Relaxed structures from a DFT study of the reaction O-SiMe2(NMe2)* + H2O2 → O-SiMe2(OOH)* + HNMe2 (co-reactant's ligand exchange; following O-H* + SiMe2(NMe2)2 → O-SiMe2(NMe2)* + HNMe2; the grafted Si is bonded to one O of the surface) on α-cristobalite SiO2(101) with 4.9 single silanols per nm²

They can include metastable forms and reference structures, such as a clean host or a free molecule. Learned potentials proposed many of the starting structures, and made any amorphous part.

A slab (C4H29NO66Si33), relaxed in r2SCAN+rVV10 with the first 40 atoms held:
133
Lattice="12.8567 0 0 -2.0524 12.6918 0 0 0 27.5" pbc="T T F"
H 7.08 2.814 6
H 3.353 5.987 6
H -0.375 9.16 6
H 8.755 12.333 6
H 1.73 0.184 6.474
H 10.859 3.357 6.474
H 7.132 6.53 6.474
H 3.405 9.703 6.474
O 5.86 1.102 7.332
O 2.133 4.275 7.332
O 11.262 7.448 7.332
O 7.535 10.621 7.332
Si 6.589 2.542 7.355
Si 2.862 5.715 7.355
Si -0.866 8.888 7.355
Si 8.264 12.061 7.355
Si 2.254 0.295 7.843
O 9.267 0.518 7.773
Si 11.383 3.467 7.843
O 5.539 3.691 7.773
Si 7.656 6.64 7.843
O 1.812 6.864 7.773
Si 3.929 9.813 7.843
O 10.941 10.037 7.773
O 0 2.816 7.898
O 9.129 5.989 7.898
O 5.402 9.162 7.898
O 1.675 12.335 7.898
Si 5.232 0.017 8.345
O 2.383 1.84 8.29
Si 1.505 3.19 8.345
O 11.512 5.013 8.29
Si 10.634 6.363 8.345
O 7.785 8.186 8.29
Si 6.907 9.536 8.345
O 4.058 11.358 8.29
O 7.806 2.577 8.414
O 4.078 5.75 8.414
O 0.351 8.923 8.414
O 9.481 12.096 8.414
Si 9.11 1.724 8.842
Si 1.642 8.064 8.847
O 10.409 2.68 8.862
Si 5.377 4.893 8.858
O 6.68 5.847 8.864
O 2.954 9.011 8.868
Si 10.78 11.238 8.85
O -0.773 12.192 8.864
O 5.281 0.619 9.843
O 1.553 3.833 9.822
O 10.665 7.015 9.818
O 6.91 10.131 9.85
O 8.95 1.147 10.34
O 1.363 7.488 10.328
O 10.57 10.672 10.346
O 5.194 4.331 10.365
O 0.145 2.115 11.208
O 9.202 5.358 11.217
Si 4.642 0.339 11.296
Si 0.904 3.544 11.263
Si 10.014 6.758 11.265
Si 6.306 9.902 11.33
O 1.817 11.611 11.272
O 5.49 8.504 11.365
O 3.607 1.538 11.625
O -0.142 4.717 11.618
O 9.008 7.961 11.636
O 5.316 11.131 11.689
Si 1.917 7.622 11.838
Si 9.46 1.398 11.853
Si 5.674 4.505 11.904
O 3.387 6.965 11.895
Si -1.746 10.851 11.863
O -0.283 10.198 12.012
O 10.916 0.756 12.116
O 7.16 3.907 12.115
O 9.582 2.964 12.217
O 5.757 6.057 12.348
O 2.075 9.167 12.293
O -1.607 12.411 12.265
O 5.794 0.369 12.435
Si 12.472 1.097 12.357
O 2.067 3.549 12.388
Si 8.701 4.312 12.351
O 11.186 6.731 12.377
Si 4.866 7.404 12.384
O 7.492 9.924 12.427
Si 1.25 10.559 12.375
O 8.391 0.669 12.813
Si 3.379 2.674 12.754
O 4.651 3.668 12.842
Si -0.371 5.851 12.752
O 0.919 6.824 12.834
Si 8.825 9.08 12.795
O 10.076 10.101 12.847
Si 5.122 12.295 12.793
O -0.171 1.801 13.816
O 8.892 4.983 13.824
O 1.415 11.23 13.841
O 4.859 7.954 13.906
H 9.802 5.038 14.146
H 4.371 8.778 14.114
H 0.732 1.759 14.162
O 3.033 1.95 14.176
O -0.729 5.133 14.17
H 3.353 1.046 14.284
H -0.427 4.224 14.282
H 8.447 7.465 14.289
O 8.68 8.399 14.257
O 5.053 11.662 14.274
H 1.99 10.725 14.455
H 9.978 0.158 15.004
H 7.969 11.093 15.143
O 3.256 9.712 15.169
H 3.174 7.854 15.486
C 7.588 12.005 15.606
H 7.369 1.687 15.708
H 6.392 9.242 15.657
Si 5.741 11.98 15.742
H 3.953 10.119 15.81
O 2.743 8.595 15.943
H 6.003 0.855 16.447
C 7.094 0.878 16.39
H 8.05 12.092 16.594
C 6.044 9.425 16.674
N 5.197 10.626 16.726
H 5.464 8.555 16.991
H 6.919 9.518 17.327
H 7.483 1.133 17.377
C 4.688 10.857 18.078
H 4.029 11.723 18.095
H 4.113 9.986 18.403
H 5.497 11.019 18.802

A slab (C4H29NO66Si33), relaxed in r2SCAN+rVV10 with the first 40 atoms held:
133
Lattice="12.8567 0 0 -2.0524 12.6918 0 0 0 27.5" pbc="T T F"
H 7.08 2.814 6
H 3.353 5.987 6
H -0.375 9.16 6
H 8.755 12.333 6
H 1.73 0.184 6.474
H 10.859 3.357 6.474
H 7.132 6.53 6.474
H 3.405 9.703 6.474
O 5.86 1.102 7.332
O 2.133 4.275 7.332
O 11.262 7.448 7.332
O 7.535 10.621 7.332
Si 6.589 2.542 7.355
Si 2.862 5.715 7.355
Si -0.866 8.888 7.355
Si 8.264 12.061 7.355
Si 2.254 0.295 7.843
O 9.267 0.518 7.773
Si 11.383 3.467 7.843
O 5.539 3.691 7.773
Si 7.656 6.64 7.843
O 1.812 6.864 7.773
Si 3.929 9.813 7.843
O 10.941 10.037 7.773
O 0 2.816 7.898
O 9.129 5.989 7.898
O 5.402 9.162 7.898
O 1.675 12.335 7.898
Si 5.232 0.017 8.345
O 2.383 1.84 8.29
Si 1.505 3.19 8.345
O 11.512 5.013 8.29
Si 10.634 6.363 8.345
O 7.785 8.186 8.29
Si 6.907 9.536 8.345
O 4.058 11.358 8.29
O 7.806 2.577 8.414
O 4.078 5.75 8.414
O 0.351 8.923 8.414
O 9.481 12.096 8.414
Si 9.109 1.722 8.845
Si 1.648 8.065 8.848
O 10.408 2.68 8.862
Si 5.378 4.891 8.855
O 6.68 5.848 8.863
O 2.954 9.016 8.867
Si 10.776 11.238 8.851
O -0.774 12.189 8.864
O 5.274 0.627 9.839
O 1.534 3.825 9.827
O 10.668 7.014 9.819
O 6.906 10.166 9.831
O 8.943 1.148 10.34
O 1.431 7.482 10.341
O 10.545 10.667 10.344
O 5.192 4.324 10.358
O 9.195 5.359 11.216
Si 4.612 0.377 11.287
O 0.1 2.151 11.251
Si 0.885 3.568 11.276
Si 9.993 6.766 11.256
O 5.482 8.52 11.297
Si 6.262 9.943 11.292
O 1.736 11.675 11.25
O 3.605 1.603 11.601
O -0.129 4.779 11.621
O 8.981 7.971 11.601
O 5.258 11.152 11.649
Si 9.42 1.387 11.866
Si 5.671 4.52 11.895
Si 1.922 7.685 11.866
Si 11.06 10.851 11.868
O -0.329 10.209 12.027
O 10.88 0.757 12.142
O 7.151 3.923 12.128
O 3.391 7.061 12.084
O 9.554 2.956 12.228
O 5.773 6.086 12.284
O 2.037 9.239 12.28
O -1.659 12.412 12.263
O 5.744 0.372 12.44
Si 12.434 1.107 12.384
O 2.049 3.582 12.4
Si 8.695 4.315 12.357
O 11.154 6.763 12.385
Si 4.924 7.452 12.381
O 7.444 9.96 12.395
Si 1.196 10.624 12.363
O 8.34 0.655 12.805
Si 3.37 2.713 12.755
O 4.634 3.72 12.845
Si -0.385 5.904 12.754
Si 8.752 9.086 12.755
O 10.031 10.072 12.846
Si 5.065 12.279 12.805
O 0.882 6.916 12.852
O 8.919 5.001 13.82
O 1.37 11.287 13.828
O -0.195 1.781 13.851
O 5.028 8.099 13.878
H 0.705 1.721 14.2
O 3.03 1.976 14.167
H 9.819 4.952 14.169
O -0.737 5.203 14.18
H 5.916 8.249 14.229
O 8.404 8.357 14.169
H 3.396 1.094 14.302
H 8.718 7.454 14.295
O 4.986 11.604 14.256
H -0.336 4.348 14.371
H 1.936 10.754 14.432
H 7.918 12.289 14.629
H 1.647 8.199 14.696
H 3.724 9.195 14.723
O 2.927 9.53 15.183
H 7.843 10.651 15.271
H 7.805 1.649 15.46
O 2.218 8.304 15.474
C 7.569 11.688 15.472
Si 5.741 11.907 15.73
H 6.268 1.137 16.14
C 7.346 0.964 16.177
H 6.537 9.289 16.404
H 8.117 12.003 16.363
H 4.897 8.736 16.811
N 5.198 10.827 16.931
C 5.68 9.465 17.058
H 7.698 1.237 17.174
H 3.227 10.411 17.567
H 3.714 12.109 17.685
C 4.062 11.083 17.796
H 6.006 9.262 18.086
H 4.339 10.934 18.847

A slab (C4H29NO66Si33), relaxed in r2SCAN+rVV10 with the first 40 atoms held:
133
Lattice="12.8567 0 0 -2.0524 12.6918 0 0 0 27.5" pbc="T T F"
H 7.08 2.814 6
H 3.353 5.987 6
H -0.375 9.16 6
H 8.755 12.333 6
H 1.73 0.184 6.474
H 10.859 3.357 6.474
H 7.132 6.53 6.474
H 3.405 9.703 6.474
O 5.86 1.102 7.332
O 2.133 4.275 7.332
O 11.262 7.448 7.332
O 7.535 10.621 7.332
Si 6.589 2.542 7.355
Si 2.862 5.715 7.355
Si -0.866 8.888 7.355
Si 8.264 12.061 7.355
Si 2.254 0.295 7.843
O 9.267 0.518 7.773
Si 11.383 3.467 7.843
O 5.539 3.691 7.773
Si 7.656 6.64 7.843
O 1.812 6.864 7.773
Si 3.929 9.813 7.843
O 10.941 10.037 7.773
O 0 2.816 7.898
O 9.129 5.989 7.898
O 5.402 9.162 7.898
O 1.675 12.335 7.898
Si 5.232 0.017 8.345
O 2.383 1.84 8.29
Si 1.505 3.19 8.345
O 11.512 5.013 8.29
Si 10.634 6.363 8.345
O 7.785 8.186 8.29
Si 6.907 9.536 8.345
O 4.058 11.358 8.29
O 7.806 2.577 8.414
O 4.078 5.75 8.414
O 0.351 8.923 8.414
O 9.481 12.096 8.414
Si 9.11 1.723 8.842
O 10.407 2.681 8.862
Si 5.378 4.89 8.854
O 6.678 5.849 8.864
Si 1.648 8.065 8.854
O 2.955 9.016 8.865
Si 10.778 11.237 8.852
O -0.774 12.191 8.864
O 5.269 0.634 9.833
O 1.536 3.834 9.823
O 10.663 7.013 9.819
O 6.89 10.164 9.838
O 8.95 1.137 10.334
O 5.2 4.299 10.349
O 10.556 10.667 10.346
O 1.433 7.5 10.352
O 0.122 2.14 11.234
O 9.165 5.376 11.214
Si 4.608 0.385 11.281
Si 0.88 3.57 11.268
Si 9.984 6.771 11.255
O 5.482 8.527 11.327
Si 6.265 9.946 11.31
O 1.769 11.665 11.273
O 3.583 1.598 11.586
O -0.158 4.758 11.611
O 8.984 7.987 11.598
O 5.266 11.155 11.695
Si 9.446 1.396 11.851
Si 5.675 4.498 11.886
Si 1.914 7.68 11.889
Si 11.085 10.849 11.867
O -0.306 10.207 12.025
O 10.9 0.759 12.13
O 7.154 3.902 12.14
O 3.386 7.042 12.076
O 9.577 2.968 12.189
Si 8.698 4.312 12.35
O 5.777 6.069 12.25
O 2.054 9.232 12.31
O -1.638 12.411 12.261
O 5.765 0.434 12.411
Si 12.454 1.105 12.373
O 2.045 3.593 12.392
O 11.138 6.752 12.386
Si 4.917 7.427 12.374
O 7.455 9.973 12.405
Si 1.218 10.617 12.39
Si 3.357 2.71 12.741
Si -0.399 5.889 12.747
O 8.366 0.678 12.803
O 4.634 3.703 12.838
O 0.873 6.878 12.833
Si 8.767 9.099 12.757
O 10.048 10.08 12.846
Si 5.073 12.333 12.79
O -0.178 1.785 13.839
O 8.938 4.969 13.823
O 1.381 11.322 13.833
O 5.016 8.016 13.894
O 3.016 1.961 14.148
H 9.855 4.951 14.135
H 3.332 1.053 14.246
H 0.729 1.746 14.174
O -0.773 5.171 14.163
O 8.419 8.376 14.175
H -0.367 4.318 14.35
H 8.792 7.502 14.332
H 5.902 8.151 14.253
O 4.956 11.732 14.276
H 1.812 10.782 14.546
H 3.483 8.492 14.926
H 5.582 1.478 15.434
H 8.744 1.45 15.504
H 6.334 9.887 15.51
O 2.797 8.536 15.619
H 7.52 12.597 15.666
O 2.586 9.962 15.764
Si 5.069 12.308 15.816
C 8.737 0.5 16.043
H 3.471 10.272 16.129
H 4.727 0.123 16.178
C 5.66 0.693 16.192
C 6.022 9.869 16.555
H 5.663 8.864 16.798
N 4.959 10.852 16.778
H 8.921 0.714 17.099
H 5.74 1.189 17.161
H 6.905 10.077 17.173
C 4.62 10.96 18.196
H 3.798 11.66 18.337
H 4.297 9.984 18.571
H 5.473 11.29 18.804

A slab (C4H29NO66Si33), relaxed in r2SCAN+rVV10 with the first 40 atoms held:
133
Lattice="12.8567 0 0 -2.0524 12.6918 0 0 0 27.5" pbc="T T F"
H 7.08 2.814 6
H 3.353 5.987 6
H -0.375 9.16 6
H 8.755 12.333 6
H 1.73 0.184 6.474
H 10.859 3.357 6.474
H 7.132 6.53 6.474
H 3.405 9.703 6.474
O 5.86 1.102 7.332
O 2.133 4.275 7.332
O 11.262 7.448 7.332
O 7.535 10.621 7.332
Si 6.589 2.542 7.355
Si 2.862 5.715 7.355
Si -0.866 8.888 7.355
Si 8.264 12.061 7.355
Si 2.254 0.294 7.843
O 9.266 0.518 7.774
Si 11.383 3.467 7.843
O 5.539 3.691 7.774
Si 7.656 6.64 7.843
O 1.812 6.864 7.774
Si 3.929 9.813 7.843
O 10.942 10.037 7.774
O 0 2.816 7.898
O 9.129 5.989 7.898
O 5.402 9.162 7.898
O 1.675 12.335 7.898
Si 5.232 0.017 8.345
O 2.383 1.84 8.29
Si 1.505 3.19 8.345
O 11.512 5.013 8.29
Si 10.634 6.363 8.345
O 7.785 8.186 8.29
Si 6.907 9.536 8.345
O 4.058 11.358 8.29
O 7.806 2.577 8.414
O 4.078 5.75 8.414
O 0.351 8.923 8.414
O 9.48 12.096 8.414
Si 9.103 1.72 8.845
Si 5.38 4.89 8.847
O 10.409 2.671 8.865
O 6.678 5.851 8.863
Si 1.652 8.066 8.859
O 2.953 9.022 8.863
Si 10.776 11.239 8.851
O -0.774 12.189 8.867
O 5.215 0.628 9.844
O 1.554 3.824 9.825
O 10.678 7.015 9.819
O 6.935 10.177 9.824
O 8.873 1.151 10.335
O 5.219 4.27 10.327
O 10.543 10.678 10.348
O 1.482 7.508 10.37
O 9.256 5.327 11.219
Si 4.611 0.422 11.328
O 0.129 2.157 11.257
Si 0.914 3.573 11.279
Si 10.025 6.751 11.263
O 5.464 8.556 11.264
Si 6.278 9.953 11.275
O 1.781 11.694 11.385
O -0.121 4.774 11.599
O 8.995 7.942 11.614
O 5.293 11.183 11.608
O 3.607 1.632 11.697
Si 9.435 1.348 11.837
Si 5.728 4.525 11.842
Si 1.964 7.692 11.909
Si 11.064 10.851 11.87
O 10.896 0.681 11.961
O -0.324 10.207 12.013
O 7.198 3.905 12.105
O 5.857 6.105 12.125
O 3.44 7.081 12.146
O 9.595 2.909 12.225
Si 12.412 1.096 12.335
Si 8.744 4.277 12.348
O 2.055 9.248 12.337
O -1.654 12.407 12.298
O 5.82 0.463 12.404
O 2.067 3.608 12.407
O 11.187 6.764 12.39
Si 4.996 7.449 12.355
O 7.452 9.944 12.387
Si 1.184 10.607 12.431
Si -0.353 5.891 12.745
Si 8.762 9.074 12.749
O 8.417 0.604 12.846
Si 3.415 2.799 12.816
O 4.68 3.805 12.828
O 10.038 10.062 12.845
Si 5.091 12.3 12.759
O 0.919 6.884 12.85
O 12.539 1.822 13.786
O 8.97 4.951 13.819
O 5.25 8.003 13.86
O 1.189 11.202 13.937
H 9.886 4.934 14.133
H 6.171 8.155 14.113
O -0.707 5.153 14.157
O 8.413 8.352 14.172
O 4.901 11.558 14.174
O 3.302 2.226 14.318
H -0.345 4.266 14.276
H 8.734 7.451 14.289
H 12.645 1.206 14.531
H 2.546 1.671 14.569
H 1.967 11.106 14.624
H 0.157 12.165 14.747
H 3.726 9.158 14.993
O 1.798 0.168 15.338
H 5.242 1.264 15.431
O -1.638 12.435 15.397
H 2.082 8.966 15.623
H 6.973 1.496 15.671
Si 4.4 11.81 15.711
C 3.056 9.43 15.807
N 2.897 10.892 15.874
C 6.108 0.912 15.999
H -1.717 12.203 16.331
H 5.949 10.09 16.565
H 3.458 9.024 16.742
H 6.627 11.707 16.741
C 5.709 11.121 16.832
H 1.081 10.759 16.916
C 2.048 11.261 17.011
H 1.869 12.335 17.021
H 5.942 1.142 17.053
H 5.403 11.14 17.881
H 2.49 10.96 17.97

A slab (C4H27NO64Si33), relaxed in r2SCAN+rVV10 with the first 40 atoms held:
129
Lattice="12.8567 0 0 -2.0524 12.6918 0 0 0 27.5" pbc="T T F"
H 7.08 2.814 6
H 3.353 5.987 6
H -0.375 9.16 6
H 8.755 12.333 6
H 1.73 0.184 6.474
H 10.859 3.357 6.474
H 7.132 6.53 6.474
H 3.405 9.703 6.474
O 5.86 1.102 7.332
O 2.133 4.275 7.332
O 11.262 7.448 7.332
O 7.535 10.621 7.332
Si 6.589 2.542 7.355
Si 2.862 5.715 7.355
Si -0.866 8.888 7.355
Si 8.264 12.061 7.355
Si 2.254 0.294 7.843
O 9.266 0.518 7.774
Si 11.383 3.467 7.843
O 5.539 3.691 7.774
Si 7.656 6.64 7.843
O 1.812 6.864 7.774
Si 3.929 9.813 7.843
O 10.942 10.037 7.774
O 0 2.816 7.898
O 9.129 5.989 7.898
O 5.402 9.162 7.898
O 1.675 12.335 7.898
Si 5.232 0.017 8.345
O 2.383 1.84 8.29
Si 1.505 3.19 8.345
O 11.512 5.013 8.29
Si 10.634 6.363 8.345
O 7.785 8.186 8.29
Si 6.907 9.536 8.345
O 4.058 11.358 8.29
O 7.806 2.577 8.414
O 4.078 5.75 8.414
O 0.351 8.923 8.414
O 9.48 12.096 8.414
Si 9.106 1.721 8.849
O 10.408 2.677 8.863
Si 5.376 4.888 8.854
O 6.678 5.846 8.865
Si 1.651 8.069 8.862
O 2.957 9.018 8.862
Si 10.775 11.238 8.85
O -0.775 12.189 8.866
O 5.286 0.653 9.822
O 1.533 3.825 9.828
O 10.66 7.005 9.823
O 6.908 10.161 9.833
O 8.925 1.152 10.349
O 5.182 4.286 10.342
O 10.528 10.674 10.342
O 1.466 7.551 10.386
Si 4.594 0.377 11.247
O 0.064 2.162 11.234
O 9.165 5.359 11.22
O 1.771 11.647 11.188
Si 0.866 3.57 11.268
Si 9.975 6.762 11.257
O 5.478 8.523 11.315
Si 6.26 9.942 11.292
O 3.554 1.58 11.544
O -0.138 4.788 11.609
O 8.97 7.977 11.596
O 5.259 11.164 11.624
Si 9.397 1.386 11.879
Si 5.639 4.491 11.883
Si 1.912 7.749 11.936
Si 11.047 10.865 11.863
O -0.337 10.24 12.007
O 10.857 0.76 12.15
O 7.124 3.909 12.142
O 9.526 2.955 12.242
O 5.727 6.058 12.239
O 3.38 7.133 12.191
O -1.682 12.428 12.262
O 5.731 0.412 12.399
Si 12.409 1.121 12.373
O 2.021 3.553 12.402
Si 8.665 4.315 12.361
O 11.127 6.752 12.393
Si 4.941 7.456 12.419
O 2.006 9.299 12.393
O 7.442 9.974 12.395
Si 1.174 10.69 12.366
Si 3.341 2.667 12.725
Si -0.395 5.909 12.749
Si 8.747 9.094 12.75
O 8.326 0.64 12.828
O 4.604 3.675 12.829
O 10.028 10.078 12.845
Si 5.035 12.292 12.761
O 0.854 6.929 12.853
O 1.244 11.532 13.742
O -0.209 1.81 13.835
O 8.893 5.005 13.824
O 5.183 8.039 13.914
H 3.154 0.892 14.043
O 3.046 1.857 14.111
H 9.805 4.982 14.147
H 0.698 1.766 14.167
O -0.738 5.174 14.165
H 6.1 8.211 14.168
O 8.401 8.36 14.163
O 4.867 11.578 14.191
H -0.401 4.279 14.283
H 8.706 7.452 14.274
H 1.914 11.334 14.499
H 3.522 9.24 15.048
H 5.364 1.399 15.381
H 1.819 9.189 15.529
H 7.089 1.492 15.734
Si 4.327 11.85 15.714
C 2.805 9.583 15.794
N 2.757 11.054 15.82
C 6.161 0.976 15.998
H 5.708 10.018 16.603
H 0.835 11.109 16.66
H 3.087 9.17 16.77
C 1.827 11.53 16.848
H 6.511 11.572 16.81
H 1.744 12.616 16.812
C 5.546 11.064 16.868
H 5.942 1.212 17.042
H 5.209 11.102 17.907
H 2.135 11.231 17.858

A slab (C2H22O66Si33), relaxed in r2SCAN+rVV10 with the first 40 atoms held:
123
Lattice="12.8567 0 0 -2.0524 12.6918 0 0 0 27.5" pbc="T T F"
H 7.08 2.814 6
H 3.353 5.987 6
H -0.375 9.16 6
H 8.755 12.333 6
H 1.73 0.184 6.474
H 10.859 3.357 6.474
H 7.132 6.53 6.474
H 3.405 9.703 6.474
O 5.86 1.102 7.332
O 2.133 4.275 7.332
O 11.262 7.448 7.332
O 7.535 10.621 7.332
Si 6.589 2.542 7.355
Si 2.862 5.715 7.355
Si -0.866 8.888 7.355
Si 8.264 12.061 7.355
Si 2.254 0.295 7.843
O 9.267 0.518 7.773
Si 11.383 3.467 7.843
O 5.539 3.691 7.773
Si 7.656 6.64 7.843
O 1.812 6.864 7.773
Si 3.929 9.813 7.843
O 10.941 10.037 7.773
O 0 2.816 7.898
O 9.129 5.989 7.898
O 5.402 9.162 7.898
O 1.675 12.335 7.898
Si 5.232 0.017 8.345
O 2.383 1.84 8.29
Si 1.505 3.19 8.345
O 11.512 5.013 8.29
Si 10.634 6.363 8.345
O 7.785 8.186 8.29
Si 6.907 9.536 8.345
O 4.058 11.358 8.29
O 7.806 2.577 8.414
O 4.078 5.75 8.414
O 0.351 8.923 8.414
O 9.481 12.096 8.414
Si 9.108 1.722 8.846
O 10.408 2.678 8.862
Si 5.377 4.89 8.856
O 6.679 5.847 8.864
Si 1.649 8.068 8.857
O 2.957 9.016 8.865
Si 10.776 11.237 8.851
O -0.774 12.188 8.865
O 5.283 0.625 9.838
O 1.534 3.831 9.823
O 10.66 7.008 9.821
O 6.915 10.161 9.832
O 8.934 1.145 10.342
O 10.534 10.67 10.342
O 5.187 4.31 10.355
O 1.436 7.539 10.371
O 0.11 2.133 11.227
O 9.172 5.356 11.214
O 1.772 11.637 11.242
Si 4.613 0.358 11.278
Si 0.878 3.559 11.266
Si 9.981 6.758 11.257
O 5.49 8.511 11.299
Si 6.271 9.933 11.29
O 3.585 1.569 11.578
O -0.151 4.753 11.614
O 8.975 7.968 11.604
O 5.269 11.152 11.628
Si 9.422 1.384 11.865
Si 5.654 4.498 11.897
Si 1.904 7.705 11.914
Si 11.056 10.847 11.864
O -0.331 10.206 12
O 10.883 0.755 12.126
O 7.138 3.912 12.139
O 3.379 7.085 12.106
O 9.546 2.953 12.224
O 5.744 6.065 12.284
O -1.659 12.407 12.268
O 5.751 0.377 12.431
Si 12.435 1.104 12.369
O 2.044 3.566 12.387
Si 8.683 4.31 12.358
O 11.139 6.744 12.386
Si 4.92 7.447 12.384
O 2.02 9.251 12.389
O 7.446 9.96 12.399
Si 1.178 10.636 12.379
Si 3.353 2.677 12.736
O 8.353 0.641 12.814
O 4.621 3.679 12.839
Si -0.4 5.881 12.751
O 0.867 6.88 12.843
Si 8.752 9.083 12.76
O 10.033 10.067 12.845
Si 5.076 12.281 12.773
O -0.198 1.798 13.829
O 8.914 4.991 13.822
O 1.258 11.427 13.792
O 5.051 8.089 13.879
H 3.171 0.938 14.118
O 3.019 1.896 14.129
H 0.704 1.758 14.174
H 9.823 4.958 14.153
O -0.764 5.16 14.166
H 5.945 8.256 14.204
O 8.399 8.362 14.175
O 4.991 11.567 14.209
H -0.396 4.284 14.325
H 8.735 7.471 14.32
H 1.799 11.059 14.528
H 3.724 9.096 14.891
H 5.026 0.963 15.466
O 2.98 10.698 15.707
Si 4.385 11.634 15.728
O 3.317 9.278 15.761
H 6.655 1.358 15.992
C 5.838 0.644 16.121
H 6.014 9.986 16.536
C 5.629 10.941 16.893
H 6.472 11.628 16.996
H 5.488 0.714 17.152
H 5.193 10.781 17.881

A slab (C2H22O66Si33), relaxed in r2SCAN+rVV10 with the first 40 atoms held:
123
Lattice="12.8567 0 0 -2.0524 12.6918 0 0 0 27.5" pbc="T T F"
H 7.08 2.814 6
H 3.353 5.987 6
H -0.375 9.16 6
H 8.755 12.333 6
H 1.73 0.184 6.474
H 10.859 3.357 6.474
H 7.132 6.53 6.474
H 3.405 9.703 6.474
O 5.86 1.102 7.332
O 2.133 4.275 7.332
O 11.262 7.448 7.332
O 7.535 10.621 7.332
Si 6.589 2.542 7.355
Si 2.862 5.715 7.355
Si -0.866 8.888 7.355
Si 8.264 12.061 7.355
Si 2.254 0.295 7.843
O 9.267 0.518 7.773
Si 11.383 3.467 7.843
O 5.539 3.691 7.773
Si 7.656 6.64 7.843
O 1.812 6.864 7.773
Si 3.929 9.813 7.843
O 10.941 10.037 7.773
O 0 2.816 7.898
O 9.129 5.989 7.898
O 5.402 9.162 7.898
O 1.675 12.335 7.898
Si 5.232 0.017 8.345
O 2.383 1.84 8.29
Si 1.505 3.19 8.345
O 11.512 5.013 8.29
Si 10.634 6.363 8.345
O 7.785 8.186 8.29
Si 6.907 9.536 8.345
O 4.058 11.358 8.29
O 7.806 2.577 8.414
O 4.078 5.75 8.414
O 0.351 8.923 8.414
O 9.481 12.096 8.414
Si 9.109 1.722 8.849
Si 10.777 11.238 8.849
O 10.409 2.679 8.862
Si 5.378 4.891 8.853
O 6.679 5.848 8.863
Si 1.649 8.063 8.851
O 2.95 9.022 8.866
O -0.772 12.188 8.866
O 5.209 0.637 9.84
O 1.541 3.85 9.811
O 10.676 7.019 9.816
O 6.919 10.165 9.831
O 5.204 4.3 10.348
O 1.454 7.471 10.341
O 10.545 10.668 10.342
O 8.952 1.154 10.352
O 0.183 2.124 11.231
O 9.216 5.353 11.207
Si 4.623 0.433 11.329
Si 0.899 3.577 11.258
Si 10.009 6.764 11.256
O 5.472 8.553 11.313
Si 6.283 9.952 11.297
O 1.772 11.713 11.389
O -0.169 4.741 11.598
O 8.994 7.965 11.603
O 5.304 11.186 11.639
O 3.618 1.634 11.724
Si 9.47 1.389 11.87
Si 5.71 4.538 11.871
Si 1.951 7.64 11.872
Si 11.076 10.837 11.86
O -0.313 10.176 11.991
O 10.94 0.769 12.109
O 7.179 3.912 12.111
O 3.426 7.031 12.082
O 9.589 2.958 12.233
O 5.841 6.11 12.2
Si 8.72 4.311 12.349
O 2.056 9.204 12.275
O -1.617 12.391 12.27
O 5.836 0.463 12.391
Si 12.494 1.101 12.37
O 2.067 3.654 12.366
O 11.171 6.759 12.382
Si 4.956 7.45 12.387
O 7.47 9.961 12.396
Si 1.204 10.566 12.367
Si -0.381 5.873 12.739
O 8.428 0.636 12.84
Si 3.38 2.82 12.812
O 0.906 6.85 12.825
Si 8.772 9.078 12.76
O 10.056 10.062 12.847
Si 5.113 12.318 12.78
O 4.671 3.79 12.859
O -0.138 1.79 13.831
O 8.934 5.006 13.811
O 5.073 8.02 13.898
O 1.328 11.165 13.888
H 0.768 1.779 14.172
H 9.836 4.962 14.159
O -0.739 5.161 14.16
H 5.955 8.238 14.222
O 8.442 8.355 14.178
O 4.937 11.617 14.212
O 2.96 2.251 14.269
H -0.366 4.287 14.321
H 8.71 7.434 14.279
H 1.424 10.537 14.61
H 2.174 12.515 14.583
H 3.59 1.809 14.861
O 4.699 0.419 15.207
H 7.276 1.699 15.551
Si 4.777 11.987 15.802
H 8.752 0.817 15.942
O 3.133 12.095 16.15
C 7.685 0.892 16.162
H 4.8 9.639 16.499
H 6.4 10.37 16.653
C 5.332 10.541 16.806
H 7.57 1.17 17.211
H 5.165 10.696 17.873
